Relaxed structures: β-Al0.75In0.25GaO3/β-Al1.25In0.5Ga0.25O3 on β-Al1.25In0.5Ga0.25O3(−201)

Each layer is strained to the substrate's lattice, and an alloy is one ordered cell. In a superlattice, the layers' middles were held while the interfaces relaxed.

A superlattice of the two layers (Al24Ga15In9O72), relaxed in r2SCAN:
120
Lattice="14.911 0 0 0 3.052 0 5.9298 0 27.9873" pbc="T T T"
In 9.947 0 0.025
O 13.312 0 0.874
O 3.097 0 1.014
O 11.108 1.526 0.995
O 5.693 1.526 1.14
O 0.837 1.526 1.23
O 8.24 0 1.297
Ga 14.903 0 1.784
Ga 7.356 1.526 1.812
Ga 11.192 1.526 2.847
Ga 3.382 0 2.874
O 10.263 0 3.301
O 2.523 1.526 3.465
O 7.375 1.526 3.648
O 5.034 0 3.71
O 15.067 0 3.658
O 12.78 1.526 3.716
In 8.568 0 4.627
Al 1.105 1.526 4.636
Al 13.437 0 4.661
Al 5.698 1.526 4.657
O 1.756 0 5.618
O 14.368 1.526 5.597
O 6.631 0 5.671
O 9.356 1.526 5.79
O 11.974 0 5.857
O 4.29 1.526 5.851
Ga 3.428 0 6.418
Ga 11.065 1.526 6.375
Ga 14.643 1.526 7.447
Ga 6.871 0 7.533
O 13.776 0 8
O 6.007 1.526 8.106
O 10.907 1.526 8.235
O 3.64 0 8.293
O 16.247 1.526 8.338
O 8.522 0 8.359
Al 1.995 0 9.278
In 12.063 0 9.291
Al 4.605 1.526 9.298
Al 9.197 1.526 9.273
O 2.948 1.526 10.243
O 5.258 0 10.272
O 10.13 0 10.321
O 15.455 0 10.503
O 7.779 1.526 10.497
O 12.854 1.526 10.452
Ga 6.931 0 11.095
Ga 14.561 1.526 11.063
Ga 3.186 1.526 12.102
Ga 10.37 0 12.196
O 17.227 0 12.635
O 9.492 1.526 12.735
O 14.404 1.526 12.927
O 7.114 0 12.971
O 4.776 1.526 13.021
O 12.016 0 13.054
Al 5.444 0 13.943
In 15.559 0 13.976
Al 8.125 1.526 13.978
Al 12.687 1.526 13.979
O 8.845 0 14.904
O 6.407 1.526 14.894
O 13.637 0 15.048
O 16.421 1.526 15.086
O 3.961 0 15.221
O 11.234 1.526 15.17
Al 10.471 0 15.7
Al 18.036 1.526 15.72
Ga 6.522 1.526 16.739
Al 13.872 0 16.85
O 5.707 0 17.338
O 13.129 1.526 17.345
O 8.195 1.526 17.423
O 10.797 0 17.497
O 17.825 1.526 17.516
O 15.44 0 17.704
In 4.007 0 18.627
In 8.903 0 18.625
Al 11.75 1.526 18.568
Al 16.112 1.526 18.618
O 12.418 0 19.516
O 10.087 1.526 19.618
O 17.054 0 19.724
O 4.811 1.526 19.775
O 14.726 1.526 19.874
O 7.185 0 19.993
Al 13.979 0 20.391
Al 6.387 1.526 20.48
Al 17.327 0 21.526
Ga 10.02 1.526 21.459
O 9.136 0 21.959
O 16.588 1.526 22.032
O 11.674 1.526 22.138
O 14.26 0 22.189
O 6.318 1.526 22.259
O 18.892 0 22.389
Al 15.198 1.526 23.237
In 7.459 0 23.29
In 12.379 0 23.336
Al 19.559 1.526 23.324
O 15.864 0 24.19
O 13.544 1.526 24.3
O 5.59 0 24.399
O 8.26 1.526 24.438
O 18.178 1.526 24.551
O 10.646 0 24.665
Al 17.424 0 25.045
Al 9.839 1.526 25.121
Ga 13.517 1.526 26.138
Al 5.862 0 26.186
O 12.625 0 26.644
O 20.043 1.526 26.712
O 17.725 0 26.839
O 15.177 1.526 26.798
O 9.764 1.526 26.892
O 7.43 0 27.024
In 10.905 0 27.926
Al 8.1 1.526 27.949
Al 18.631 1.526 27.881
